Relaxed structures from a DFT study of the reaction Si-N + H2O → Si-OH + H-N of one molecule with one Si-N bond in amorphous Hf2Si2O5N2

They can include metastable forms, forms that only their symmetry keeps from distorting, and reference structures, such as a clean host or a free molecule. Many lattices were held, and may come from another functional. Learned potentials proposed many of the starting structures, and made any amorphous part.

A cell of the film with the gas or its products, at a minimum along the reaction's path (2 H, 20 Hf, 20 N, 51 O and 20 Si atoms), relaxed in r2SCAN+rVV10:
113
Lattice="11.173 -0.1768 -0.0694 -0.1798 10.9036 -0.0753 -0.0705 -0.0753 11.4822" pbc="T T T"
Si 7.115 10.265 -0.1
O 7.732 0.926 0.143
H 3.971 1.449 0.348
O 3.358 8.66 0.278
O 4.839 5.009 0.421
O 9.649 6.187 0.47
N 5.78 7.573 0.535
Hf 9.805 8.335 0.689
O 3.955 0.218 1.032
O 0.64 4.709 0.961
N 6.623 3.335 1.064
Hf 3.817 6.7 1.09
O 10.307 10.225 1.09
Si 7.502 1.965 1.414
O 6.901 9.889 1.533
O 1.308 1.503 1.676
Si 6.704 8.244 1.76
O 8.994 2.204 2.031
O 8.262 7.754 2.011
O 0.036 7.68 2.051
Si 0.345 0.279 2.179
O 3.178 4.958 2.168
Hf 1.829 3.505 2.259
Hf 10.507 5.522 2.331
Hf 5.018 3.965 2.436
O 3.605 2.419 2.485
O 6.591 1.332 2.626
Hf 3.151 0.482 2.859
O 5.801 5.758 2.851
N 3.202 7.599 2.898
N 1.232 10.169 2.934
O 8.738 5.221 3.025
N 11.027 3.631 3.208
Si 9.958 2.337 3.301
O 10.749 0.839 3.416
N 6.195 8.302 3.407
Hf 1.343 8.116 3.607
Si 4.489 8.276 3.732
N 4.311 10.042 3.667
Hf 6.372 10.653 3.667
Hf 7.391 6.425 3.796
O 2.173 3.68 4.314
O 5.322 3.694 4.404
O 8.272 -0.098 4.638
N 0.16 6.459 4.559
O 10.71 8.817 4.659
O 9.284 2.372 4.786
N 2.646 0.902 4.925
Hf 0.57 10.764 5.022
O 8.776 7.045 5.258
O 4.342 7.931 5.342
Si 2.319 2.47 5.412
Hf 0.194 4.378 5.355
Si 10.342 7.433 5.433
O 1.962 9.245 5.377
O 5.696 0.775 5.541
Si 8.985 0.952 5.646
N 6.741 5.776 5.748
Hf 3.785 10.149 5.681
Si 5.633 4.459 5.761
O 0.797 2.529 5.997
N 10.368 0.271 6.308
O 4.35 5.387 6.454
O 3.311 2.996 6.57
O 1.763 5.147 6.675
O 7.958 1.475 6.772
Si 6.33 1.601 6.839
O 5.434 9.395 6.843
N 10.187 4.742 6.943
N 5.94 3.294 6.979
Hf 5.561 7.334 6.977
Si 3.173 4.482 7.169
Hf 8.406 5.977 7.155
N 10.313 7.47 7.208
O 3.512 -0.006 7.585
O 7.558 7.854 7.803
Hf 0.598 6.229 7.944
Si 10.693 0.393 7.953
O 1.061 0.046 8.279
O 5.97 0.912 8.264
O 8.008 4.098 8.304
Si 6.362 4.106 8.435
O 6.237 5.778 8.384
O 1.912 7.588 8.531
O 10.634 1.835 8.642
Hf 4.921 10.111 8.641
O 9.509 10.323 8.677
Si 2.528 0.431 8.827
Hf 9.983 3.613 8.778
O 3.306 4.465 8.757
Hf 9.323 8.429 8.848
O 5.024 7.959 8.899
O 2.843 1.972 9.124
O 8.847 6.365 9.452
N 0.348 5.043 9.579
N 5.487 3.562 9.787
Si 3.605 3.232 9.902
N 2.937 10.197 9.884
Hf 6.504 7.365 10.162
Hf 1.759 8.217 10.336
O 10.862 8.227 10.383
O 9.195 3.82 10.632
N 5.523 10.081 10.642
N 8.012 8.847 10.739
Si 8.809 5.352 10.768
H 5.166 1.809 10.919
O 2.434 3.72 11.004
Si 1.345 4.987 10.98
O 7.154 5.426 10.952
O 4.272 2.096 11.181
N 2.153 6.447 11.244
Si 6.051 4.2 11.276
Si 3.938 9.981 11.271

A cell of the film after the reaction (2 H, 20 Hf, 20 N, 51 O and 20 Si atoms), relaxed in r2SCAN+rVV10:
113
Lattice="11.173 -0.1768 -0.0694 -0.1798 10.9036 -0.0753 -0.0705 -0.0753 11.4822" pbc="T T T"
Si 7.08 10.269 -0.094
H 4.095 1.68 0.067
O 7.72 0.918 0.183
O 4.861 4.952 0.24
O 3.35 8.687 0.338
O 9.703 6.221 0.462
N 5.769 7.568 0.547
Hf 9.778 8.367 0.7
O 4.021 0.318 1.011
O 0.551 4.824 1.08
Hf 3.863 6.659 1.079
O 10.288 10.257 1.098
N 6.616 3.327 1.181
Si 7.518 1.952 1.462
O 6.866 9.878 1.541
O 1.278 1.553 1.669
Si 6.692 8.235 1.768
O 9.035 2.229 2.016
O 8.25 7.745 2.017
O 3.192 4.928 2.094
O 0.011 7.727 2.073
Si 0.335 0.316 2.173
Hf 1.8 3.522 2.276
Hf 10.467 5.582 2.405
O 3.58 2.439 2.5
Hf 5.012 3.946 2.459
O 6.658 1.308 2.701
Hf 3.172 0.482 2.82
O 5.749 5.776 2.792
N 3.212 7.56 2.894
N 1.247 10.203 2.894
O 8.68 5.203 3.014
Si 9.932 2.357 3.345
N 11.011 3.659 3.3
O 10.755 0.861 3.432
N 6.184 8.281 3.415
Hf 1.371 8.158 3.573
N 4.286 10.013 3.681
Hf 6.355 10.606 3.683
Hf 7.341 6.403 3.796
Si 4.479 8.244 3.754
O 2.247 3.723 4.349
O 5.316 3.736 4.44
N 0.226 6.519 4.571
O 10.704 8.869 4.611
O 8.048 10.661 4.629
O 9.137 2.279 4.756
N 2.659 0.915 4.899
Hf 0.561 10.804 5.002
O 8.825 7.04 5.177
Si 2.356 2.471 5.422
Hf 0.359 4.462 5.37
Si 10.373 7.495 5.407
O 4.353 7.881 5.361
O 1.946 9.261 5.359
O 5.655 0.761 5.551
Si 8.929 0.878 5.643
Hf 3.754 10.168 5.692
Si 5.663 4.448 5.818
N 6.745 5.79 5.773
O 0.825 2.539 5.983
N 10.355 0.269 6.288
O 3.346 2.918 6.627
O 4.405 5.319 6.632
O 7.922 1.358 6.812
Si 6.305 1.559 6.854
N 10.345 4.828 6.897
O 1.886 5.102 6.868
O 5.345 9.391 6.886
N 6.015 3.27 7.008
Hf 5.568 7.325 7.024
Hf 8.504 6.05 7.071
N 10.321 7.538 7.182
Si 3.264 4.359 7.333
O 3.354 -0.018 7.617
O 7.549 7.841 7.76
Si 10.573 0.347 7.949
Hf 0.645 6.312 7.946
O 8.212 4.189 8.011
O 5.847 0.902 8.266
O 0.669 10.678 8.272
Si 6.617 4.092 8.396
O 6.26 5.709 8.505
O 10.599 1.809 8.606
O 1.95 7.657 8.585
O 9.272 10.368 8.629
Hf 10.073 3.644 8.705
Hf 4.816 10.099 8.679
Si 2.303 0.267 8.845
O 3.427 4.136 8.932
O 5.021 7.925 8.925
Hf 9.299 8.466 8.86
O 2.197 1.837 9.182
O 8.824 6.416 9.45
N 0.347 5.153 9.588
H 6.052 2.363 9.815
N 6.339 3.337 9.846
N 2.875 10.178 9.931
Si 3.008 2.965 10.018
Hf 6.508 7.329 10.194
Hf 1.743 8.233 10.406
O 10.84 8.275 10.386
O 9.239 3.879 10.52
N 5.498 10.054 10.636
O 4.204 2.213 10.787
Si 8.849 5.398 10.76
N 7.995 8.85 10.754
O 2.044 3.633 11.138
Si 1.199 5.078 11.073
O 7.225 5.469 11.087
Si 6.177 4.152 11.317
N 2.15 6.444 11.286
Si 3.924 10.017 11.31

A cell of the film with the gas or its products, at a minimum along the reaction's path (2 H, 20 Hf, 20 N, 51 O and 20 Si atoms), relaxed in r2SCAN+rVV10:
113
Lattice="11.173 -0.1768 -0.0694 -0.1798 10.9036 -0.0753 -0.0705 -0.0753 11.4822" pbc="T T T"
Si 7.176 10.17 -0.057
H 1.637 10.811 0.035
O 7.758 0.835 0.191
O 3.498 8.544 0.183
O 1.227 9.943 0.207
O 4.806 4.935 0.493
O 9.574 6.094 0.517
N 5.821 7.449 0.601
Hf 9.794 8.26 0.713
O 3.99 0.122 1.02
O 0.635 4.619 0.968
N 6.537 3.208 1.1
Hf 3.813 6.647 1.119
H 1.485 9.717 1.145
O 10.075 10.151 1.314
Si 7.451 1.858 1.452
O 6.918 9.795 1.569
O 1.215 1.43 1.68
Si 6.725 8.157 1.814
O 8.928 2.14 2.106
O 0.055 7.591 2.053
O 8.278 7.66 2.082
Si 0.243 0.219 2.238
O 3.13 4.9 2.209
Hf 1.793 3.435 2.295
Hf 10.468 5.451 2.352
O 3.565 2.36 2.493
Hf 4.974 3.9 2.489
O 6.556 1.218 2.665
Hf 3.184 0.417 2.819
O 5.753 5.683 2.935
N 3.179 7.575 2.901
N 1.211 10.098 2.914
O 8.714 5.121 3.084
N 11.002 3.572 3.213
Si 9.928 2.29 3.34
O 10.743 0.805 3.5
N 6.192 8.227 3.454
Hf 1.31 8.028 3.641
N 4.32 9.988 3.692
Hf 6.397 10.566 3.729
Hf 7.374 6.336 3.844
Si 4.479 8.219 3.755
O 2.141 3.617 4.337
O 5.34 3.565 4.438
N 0.097 6.384 4.568
O 8.311 -0.105 4.673
O 10.701 8.745 4.691
N 2.626 0.839 4.916
O 9.335 2.362 4.861
Hf 0.564 10.696 5.042
O 8.726 7.001 5.302
Si 2.281 2.396 5.418
Hf 0.105 4.29 5.384
O 4.303 7.856 5.358
O 1.95 9.188 5.397
Si 10.301 7.36 5.46
O 5.731 0.699 5.575
Si 9.027 0.919 5.703
Hf 3.774 10.09 5.689
Si 5.632 4.355 5.785
N 6.741 5.665 5.797
O 0.77 2.471 6.024
N 10.397 0.205 6.37
O 4.323 5.318 6.37
O 3.246 2.942 6.597
O 1.693 5.132 6.625
O 7.988 1.467 6.801
O 5.439 9.309 6.825
Si 6.356 1.531 6.871
N 5.881 3.202 7.032
N 10.133 4.651 6.994
Hf 5.535 7.249 6.997
Si 3.111 4.472 7.059
Hf 8.377 5.886 7.207
N 10.279 7.373 7.232
O 3.606 0.045 7.562
O 7.517 7.749 7.869
Si 10.753 0.328 8.014
Hf 0.572 6.163 7.99
O 1.158 0.09 8.333
O 6.068 0.832 8.303
O 7.933 3.987 8.398
O 6.124 5.665 8.431
Si 6.289 4.007 8.495
O 1.858 7.551 8.531
Hf 4.995 10.042 8.636
O 10.611 1.764 8.702
O 3.236 4.524 8.656
O 9.642 10.199 8.745
Si 2.653 0.406 8.837
Hf 9.942 3.535 8.837
O 4.985 7.875 8.889
Hf 9.332 8.315 8.908
O 3.018 1.907 9.292
O 8.812 6.232 9.471
N 0.351 4.931 9.604
Si 3.563 3.359 9.766
N 3.091 10.143 9.826
N 5.342 3.456 9.86
Hf 6.458 7.333 10.198
O 10.803 7.996 10.374
Hf 1.775 8.172 10.366
N 5.633 9.884 10.626
O 9.179 3.728 10.699
Si 8.746 5.252 10.809
N 8.058 8.743 10.787
O 7.088 5.294 10.95
O 2.51 3.703 10.982
Si 1.336 4.934 11.008
Si 5.981 4.092 11.329
N 2.131 6.397 11.279
Si 4.041 9.919 11.257

A cell of the film with the gas or its products, at a minimum along the reaction's path (2 H, 20 Hf, 20 N, 51 O and 20 Si atoms), relaxed in r2SCAN+rVV10:
113
Lattice="11.173 -0.1768 -0.0694 -0.1798 10.9036 -0.0753 -0.0705 -0.0753 11.4822" pbc="T T T"
Si 7.157 10.152 -0.036
O 7.731 0.82 0.195
O 3.351 8.68 0.295
O 4.808 4.973 0.511
O 9.577 6.064 0.54
N 5.735 7.481 0.626
Hf 9.761 8.198 0.77
O 4.065 0.248 0.955
O 0.651 4.627 0.979
N 6.54 3.226 1.1
Hf 3.748 6.674 1.122
O 10.208 10.115 1.209
Si 7.448 1.868 1.447
O 1.259 1.379 1.64
O 6.912 9.781 1.592
Si 6.671 8.145 1.842
O 8.942 2.14 2.073
O 0.02 7.575 2.109
O 8.22 7.622 2.09
Si 0.309 0.167 2.243
O 3.128 4.907 2.206
Hf 1.815 3.431 2.297
Hf 10.482 5.424 2.381
O 3.566 2.355 2.501
Hf 4.976 3.906 2.494
O 6.573 1.229 2.673
Hf 3.191 0.381 2.758
N 3.168 7.547 2.939
O 5.782 5.665 2.957
N 1.234 10.082 2.966
O 8.732 5.107 3.12
N 11.024 3.541 3.215
Si 9.941 2.262 3.314
O 10.744 0.774 3.455
N 6.179 8.214 3.488
Hf 1.306 8.041 3.667
N 4.318 9.973 3.677
Hf 6.389 10.572 3.733
Si 4.467 8.203 3.78
Hf 7.387 6.33 3.865
O 2.167 3.645 4.343
O 5.331 3.562 4.45
N 0.091 6.368 4.6
O 8.305 -0.131 4.67
O 10.726 8.747 4.737
O 9.336 2.332 4.828
N 2.673 0.849 4.877
Hf 0.599 10.727 5.075
O 8.726 7.013 5.329
Si 2.31 2.396 5.389
Hf 0.109 4.276 5.392
O 4.285 7.854 5.384
O 1.967 9.213 5.437
Si 10.305 7.359 5.488
O 5.742 0.707 5.579
Si 9.018 0.906 5.689
Hf 3.787 10.119 5.68
Si 5.632 4.354 5.794
N 6.744 5.662 5.815
O 0.773 2.408 5.947
N 10.364 0.182 6.373
O 4.317 5.312 6.375
O 3.224 2.931 6.615
O 1.687 5.12 6.646
O 7.994 1.493 6.779
O 5.475 9.307 6.809
Si 6.366 1.538 6.879
N 5.871 3.202 7.047
N 10.138 4.628 7.008
Hf 5.532 7.248 6.993
Si 3.11 4.464 7.068
Hf 8.385 5.881 7.234
N 10.267 7.352 7.263
O 3.702 0.11 7.55
O 7.523 7.761 7.927
Si 10.809 0.327 7.985
Hf 0.572 6.155 8.017
O 1.251 0.163 8.109
O 6.133 0.833 8.322
O 7.933 3.982 8.409
O 6.138 5.673 8.436
Si 6.289 4.015 8.505
O 1.775 7.609 8.602
Hf 5.037 10.043 8.62
O 10.638 1.745 8.713
O 3.237 4.529 8.663
Si 2.692 0.423 8.799
O 9.829 10.155 8.809
Hf 9.946 3.517 8.85
O 4.947 7.869 8.866
Hf 9.323 8.3 8.941
O 3.017 1.913 9.328
O 8.896 6.2 9.47
N 0.354 4.912 9.616
Si 3.567 3.372 9.783
N 3.145 10.135 9.763
N 5.344 3.479 9.876
Hf 6.389 7.387 10.225
Hf 1.71 8.306 10.398
O 10.783 8.034 10.48
N 5.628 9.806 10.633
O 9.162 3.714 10.707
Si 8.75 5.245 10.814
N 8.045 8.732 10.809
O 0.865 10.51 10.863
H -0.104 10.598 10.917
O 2.524 3.742 10.999
Si 1.34 4.97 11.018
O 7.092 5.339 10.959
Si 4.016 9.965 11.247
Si 5.98 4.13 11.342
N 2.094 6.464 11.267
H 1.419 0.351 11.46

A cell of the film with the gas or its products, at a minimum along the reaction's path (2 H, 20 Hf, 20 N, 51 O and 20 Si atoms), relaxed in r2SCAN+rVV10:
113
Lattice="11.173 -0.1768 -0.0694 -0.1798 10.9036 -0.0753 -0.0705 -0.0753 11.4822" pbc="T T T"
Si 7.149 10.139 -0.043
O 0.975 10.395 0.069
O 7.711 0.807 0.174
O 3.339 8.717 0.398
O 4.849 4.958 0.51
O 9.569 6.057 0.532
N 5.718 7.478 0.629
Hf 9.731 8.219 0.791
O 4.235 0.277 0.997
O 0.675 4.626 0.963
N 6.619 3.237 1.103
Hf 3.769 6.659 1.145
O 10.06 10.103 1.303
Si 7.514 1.857 1.445
O 6.886 9.775 1.584
Si 0.533 0.053 1.731
O 1.415 1.48 1.697
Si 6.647 8.144 1.849
O 9.038 2.067 2.019
H 1.959 9.351 1.994
O 0.008 7.53 2.128
O 8.191 7.605 2.094
O 3.171 4.929 2.216
Hf 1.84 3.458 2.307
Hf 10.462 5.383 2.329
O 3.657 2.438 2.547
Hf 5.053 3.946 2.484
N 1.417 9.972 2.629
Hf 3.295 0.509 2.735
O 6.662 1.234 2.701
O 5.778 5.732 2.943
N 3.16 7.532 2.96
O 8.734 5.11 3.139
N 11.033 3.516 3.204
O 10.94 0.665 3.321
Si 10.07 2.119 3.252
N 6.164 8.234 3.5
Hf 1.298 7.924 3.725
N 4.313 9.996 3.678
Hf 6.396 10.563 3.744
Si 4.453 8.225 3.788
Hf 7.397 6.349 3.866
O 5.428 3.585 4.429
O 2.161 3.652 4.36
N 0.113 6.371 4.648
O 10.698 8.736 4.629
O 9.393 2.169 4.746
O 8.125 10.641 4.661
N 2.592 0.837 4.839
Hf 0.482 10.736 4.92
O 8.723 7.044 5.321
O 1.908 9.221 5.314
Si 2.275 2.386 5.394
Hf 0.108 4.282 5.386
O 4.237 7.874 5.39
Si 10.296 7.386 5.486
O 5.713 0.718 5.565
Si 9.029 0.831 5.684
Hf 3.723 10.133 5.666
Si 5.657 4.367 5.79
N 6.745 5.694 5.822
O 0.76 2.441 5.992
O 4.318 5.3 6.339
N 10.428 0.14 6.372
O 3.235 2.908 6.592
O 1.697 5.123 6.66
O 7.998 1.457 6.751
O 5.425 9.324 6.806
Si 6.363 1.535 6.861
N 5.889 3.207 7.036
Si 3.121 4.445 7.048
N 10.133 4.665 6.984
Hf 5.511 7.258 6.989
Hf 8.387 5.908 7.225
N 10.272 7.402 7.249
O 3.548 0.036 7.573
O 7.498 7.762 7.945
Si 10.752 0.317 8.023
Hf 0.591 6.202 8.011
O 6.066 0.821 8.286
O 7.935 4.01 8.387
O 6.101 5.68 8.434
O 1.133 0.118 8.476
Si 6.293 4.028 8.496
O 10.549 1.778 8.636
O 3.284 4.518 8.64
Hf 4.97 10.037 8.618
O 1.745 7.656 8.662
Hf 9.952 3.568 8.829
O 4.897 7.873 8.849
O 9.65 10.199 8.788
Si 2.653 0.423 8.895
Hf 9.303 8.312 8.958
O 3.056 1.922 9.322
O 8.94 6.182 9.434
N 0.39 4.934 9.597
Si 3.602 3.379 9.777
N 5.378 3.468 9.877
N 3.112 10.147 9.852
Hf 6.346 7.408 10.221
O 10.752 8.043 10.472
Hf 1.683 8.326 10.486
N 5.624 9.764 10.612
O 9.169 3.726 10.689
Si 8.754 5.256 10.791
N 8.026 8.702 10.819
O 7.101 5.359 10.934
H 0.284 10.634 10.869
O 2.562 3.771 10.984
Si 1.368 4.98 11.003
Si 6.025 4.121 11.336
N 2.112 6.478 11.291
Si 4.031 9.97 11.293

A cell of the film after the reaction (2 H, 20 Hf, 20 N, 51 O and 20 Si atoms), relaxed in r2SCAN+rVV10:
113
Lattice="11.173 -0.1768 -0.0694 -0.1798 10.9036 -0.0753 -0.0705 -0.0753 11.4822" pbc="T T T"
Si 7.141 10.123 -0.027
O 1.011 10.421 0.117
O 7.707 0.79 0.191
O 3.345 8.685 0.387
O 4.835 4.945 0.526
O 9.553 6.026 0.553
N 5.71 7.461 0.635
Hf 9.712 8.189 0.808
O 4.165 0.252 1.012
O 0.662 4.605 0.986
N 6.601 3.218 1.118
Hf 3.753 6.647 1.151
O 10.085 10.048 1.316
Si 7.505 1.843 1.457
O 6.878 9.755 1.598
O 1.427 1.468 1.713
Si 0.524 0.045 1.752
Si 6.633 8.123 1.862
O 9.028 2.069 2.023
O -0.002 7.507 2.149
O 8.173 7.579 2.115
H 1.938 9.352 2.081
O 3.161 4.918 2.236
Hf 1.834 3.45 2.335
Hf 10.448 5.363 2.347
Hf 5.045 3.938 2.503
O 3.655 2.428 2.579
O 6.655 1.213 2.712
N 1.388 9.976 2.703
Hf 3.284 0.504 2.786
O 5.767 5.724 2.963
N 3.146 7.524 2.97
N 11.026 3.505 3.225
O 8.723 5.093 3.168
O 10.925 0.661 3.316
Si 10.056 2.113 3.259
N 6.15 8.221 3.513
N 4.3 9.981 3.7
Hf 1.281 7.897 3.75
Si 4.44 8.207 3.802
Hf 6.387 10.543 3.757
Hf 7.388 6.337 3.888
O 2.152 3.637 4.385
O 5.43 3.574 4.447
O 9.368 2.158 4.746
N 0.102 6.354 4.675
O 10.688 8.711 4.652
O 8.114 10.621 4.669
N 2.579 0.826 4.877
Hf 0.48 10.706 4.916
O 8.71 7.032 5.344
O 1.902 9.196 5.343
Si 2.259 2.377 5.428
Hf 0.096 4.272 5.408
O 4.232 7.857 5.406
Si 10.284 7.367 5.514
O 5.705 0.698 5.581
Si 9.02 0.818 5.684
Hf 3.716 10.105 5.687
Si 5.651 4.352 5.811
N 6.735 5.682 5.849
O 0.75 2.453 6.034
N 10.426 0.141 6.354
O 4.309 5.287 6.357
O 3.228 2.9 6.619
O 1.689 5.122 6.68
O 7.991 1.443 6.756
O 5.416 9.304 6.83
Si 6.358 1.518 6.873
N 10.121 4.646 7.007
Hf 5.5 7.237 7.013
N 5.879 3.19 7.054
Si 3.11 4.439 7.068
Hf 8.385 5.893 7.249
N 10.256 7.377 7.275
O 3.566 0.031 7.589
Si 10.745 0.299 8.01
Hf 0.578 6.184 8.037
O 7.482 7.738 7.98
O 6.072 0.803 8.301
O 1.135 0.103 8.411
O 7.919 3.998 8.409
Si 6.277 4.009 8.516
O 6.07 5.661 8.465
O 10.54 1.753 8.643
Hf 4.963 10.03 8.636
O 3.27 4.514 8.661
O 1.719 7.653 8.685
O 9.615 10.173 8.728
Hf 9.94 3.539 8.845
Si 2.635 0.416 8.879
O 4.886 7.864 8.874
Hf 9.294 8.306 8.987
O 3.019 1.914 9.333
O 8.931 6.163 9.457
N 0.375 4.91 9.618
Si 3.582 3.367 9.792
N 5.358 3.444 9.893
N 3.074 10.163 9.882
Hf 6.341 7.375 10.227
O 10.738 8.034 10.51
Hf 1.65 8.325 10.508
N 5.61 9.772 10.63
O 9.155 3.697 10.704
Si 8.742 5.228 10.806
N 8.012 8.686 10.832
O 7.088 5.332 10.947
O 2.549 3.757 11.005
Si 1.35 4.965 11.025
N 2.084 6.467 11.31
Si 4.027 9.948 11.307
H 1.802 0.084 11.422
Si 6.006 4.1 11.35

A cell of the film with the gas or its products, at a minimum along the reaction's path (2 H, 20 Hf, 20 N, 51 O and 20 Si atoms), relaxed in r2SCAN+rVV10:
113
Lattice="11.4538 0.45 -0.1206 0.4542 11.0337 -0.2322 -0.1188 -0.2239 11.1051" pbc="T T T"
O 10.451 7.415 -0.192
O 2.033 6.826 -0.105
O 4.405 9.951 -0.131
N 7.51 10.079 -0.087
Hf 5.414 0.303 -0.003
Si 10.463 0.808 0.032
N 7.806 6.624 0.023
N 4.673 7.049 0.16
Si 7.728 4.933 0.498
Hf 3.151 8.417 0.716
Hf 10.932 3.925 0.845
Si 6.24 6.87 0.834
Hf 2.36 0.935 0.866
O 9.564 1.894 0.86
O 0.755 8.618 1.05
O 0.312 0.225 1.132
O 4.268 1.397 1.333
O 3.051 4.34 1.366
O 8.913 4.336 1.441
N 6.358 5.26 1.479
Si 7.388 9.52 1.51
O 0.2 5.122 1.55
O 6.601 8.132 1.802
Hf 11.322 7.455 1.876
N 2.833 10.27 1.89
O 6.296 10.677 1.921
O 6.732 2.614 2.165
O 8.807 9.545 2.232
O 1.845 2.255 2.603
Hf 0.821 10.004 2.627
Hf 8.687 2.345 2.691
Si 2.874 3.586 2.766
O 1.724 7.06 2.788
O 10.615 3.543 2.984
O 4.201 8.446 3.031
Hf 5.557 1.264 3.241
O 4.371 3.121 3.302
Hf 6.112 4.341 3.256
O 11.02 9.113 3.311
Si 3.633 9.996 3.336
N 10.526 0.888 3.622
O 7.694 0.871 3.745
O 5.08 5.933 3.893
O 10.918 6.507 3.859
Hf 9.442 10.309 3.991
N 8.084 3.883 4.103
N 2.19 4.422 4.107
Hf 0.329 1.936 4.2
N 4.155 0.125 4.339
Si 4.571 7.406 4.313
Hf 9.837 4.899 4.438
N 2.217 10.003 4.424
Hf 1.474 6.343 4.568
O 8.251 8.991 4.86
O 5.749 8.154 5.084
O 6.03 2.665 5.169
N 3.15 7.423 5.242
O 2.028 2.227 5.632
N 10.706 3.376 5.597
Si 2.503 3.839 5.654
Si 2.36 8.842 5.746
Si 7.036 8.704 5.856
Hf 3.042 0.424 5.995
O 0.883 8.054 6.026
O 10.392 10.245 6.016
O 8.756 5.355 6.125
Hf 7.987 3.082 6.174
O 3.976 3.918 6.302
Si 5.151 2.861 6.544
O 1.704 5.023 6.502
O 8.1 1.145 6.569
O 6.586 10.068 6.568
O 10.041 7.568 6.714
Si 10.97 8.885 6.757
O 7.432 7.527 6.94
N 2.974 9.858 6.948
O 4.506 1.416 6.98
Si 8.774 6.626 7.173
Si 10.895 3.468 7.297
N 6.373 3.132 7.684
O 11.271 4.933 7.833
Hf 9.623 0.551 7.919
N 9.334 3.083 7.91
Hf 6.362 0.564 7.981
O 0.624 2.038 8.036
Si 1.231 5.244 8.124
H 5.321 7.681 8.167
O 11.162 9.547 8.233
O 0.864 6.76 8.467
N 8.854 5.892 8.7
O 4.525 7.795 8.715
N 8.533 10.978 8.723
Hf 3.55 9.863 8.947
O 5.462 10.562 8.877
O 2.278 4.59 9.119
Si 8.957 4.207 9.17
O 8.784 8.362 9.315
Si 6.11 3.269 9.437
N 10.792 1.071 9.6
Si 0.829 1.436 9.591
H 4.701 7.387 9.627
N 2.278 0.604 9.843
O 5.916 1.683 9.859
O 4.849 4.133 9.887
Hf 0.418 7.901 10.047
Si 8.666 9.847 9.96
N 7.566 3.819 10.114
Si 8.901 6.926 10.081
O 2.136 8.911 10.055
O 10.164 4.269 10.231
Hf 3.323 5.106 10.795
O 10.119 10.113 10.752
O 0.913 2.327 11.026

A cell of the film with the gas or its products, at a minimum along the reaction's path (2 H, 20 Hf, 20 N, 51 O and 20 Si atoms), relaxed in r2SCAN+rVV10:
113
Lattice="11.4538 0.45 -0.1206 0.4542 11.0337 -0.2322 -0.1188 -0.2239 11.1051" pbc="T T T"
O 4.388 9.791 -0.188
Hf 5.866 11.162 -0.234
Si 10.447 0.963 0.021
O 0.957 2.649 -0.027
N 7.659 10.191 0.057
N 4.421 6.9 0.361
Si 7.553 4.798 0.48
O 9.241 7.273 0.462
Hf 10.877 4.181 0.845
Hf 2.985 8.266 0.794
Hf 2.305 0.957 0.921
O 9.659 2.114 0.87
Si 5.992 6.742 0.903
O 11.7 8.97 0.867
O 0.305 0.219 1.097
O 4.296 1.255 1.341
O 2.928 4.247 1.28
O 8.851 4.472 1.397
O 11.425 5.943 1.383
Si 7.448 9.416 1.539
N 6.302 5.181 1.57
O 6.685 7.982 1.675
Hf 10.551 7.671 1.918
N 2.783 10.234 1.865
O 6.293 10.484 2.029
O 6.728 2.602 2.177
O 8.868 9.274 2.317
Hf 0.778 9.919 2.547
O 1.853 2.228 2.623
O 1.85 7.451 2.601
Hf 8.687 2.355 2.674
Si 2.858 3.582 2.735
O 10.632 3.616 2.958
O 4.292 8.492 3.056
Hf 5.545 1.181 3.17
O 4.343 3.096 3.252
Si 3.609 9.995 3.32
Hf 6.076 4.28 3.36
O 11.023 9.125 3.447
N 10.515 0.876 3.553
O 7.707 0.819 3.656
O 5.032 5.907 3.861
O 10.8 6.562 3.862
N 2.17 4.516 3.997
Hf 9.451 10.344 4.046
N 8.096 3.847 4.12
Hf 0.299 1.933 4.159
Hf 1.439 6.509 4.22
N 4.098 0.168 4.311
Si 4.556 7.389 4.304
N 2.205 10.009 4.421
Hf 9.836 4.901 4.459
O 8.196 9.051 4.852
O 5.773 8.01 5.119
O 6.004 2.656 5.156
N 3.115 7.408 5.189
O 2.006 2.285 5.55
N 10.686 3.35 5.59
Si 2.464 3.923 5.564
Si 2.358 8.831 5.738
Si 6.993 8.724 5.836
O 0.872 8.055 5.938
Hf 2.97 0.434 5.962
O 10.376 10.247 5.976
O 8.727 5.399 6.107
Hf 7.966 3.051 6.187
O 3.947 3.928 6.223
O 1.651 5.073 6.405
Si 5.093 2.84 6.519
O 6.448 10.075 6.498
O 8.104 1.119 6.552
O 10.048 7.609 6.746
Si 11.01 8.901 6.716
O 4.439 1.405 6.963
O 7.495 7.622 6.961
N 2.957 9.835 6.972
Si 8.8 6.638 7.167
Si 10.854 3.532 7.286
N 6.311 3.077 7.681
O 11.175 5.051 7.733
Hf 9.602 0.486 7.932
N 9.287 3.159 7.888
Hf 6.303 0.494 7.983
Si 1.173 5.314 7.994
O 0.636 2.205 8.075
O 11.278 9.682 8.128
O 0.854 6.838 8.367
H 7.211 8.133 8.464
N 8.484 10.76 8.608
N 8.691 5.945 8.719
O 5.378 10.482 8.864
O 2.207 4.634 9.001
Hf 3.386 9.988 9.026
Si 8.893 4.245 9.169
Si 6.048 3.166 9.431
O 7.353 8.277 9.432
N 10.754 1.187 9.565
Si 0.77 1.578 9.619
O 9.642 8.305 9.616
N 2.225 0.717 9.883
O 5.848 1.583 9.852
O 4.817 4.09 9.911
H 6.472 5.846 9.895
Si 8.707 9.719 9.945
Hf 0.344 7.926 9.979
N 7.54 3.665 10.111
Si 8.432 7.067 10.054
O 1.984 9.013 10.141
O 10.143 4.339 10.172
Hf 3.182 5.054 10.731
N 7.024 6.138 10.707
O 10.024 10.37 10.767
O 1.767 6.601 10.883
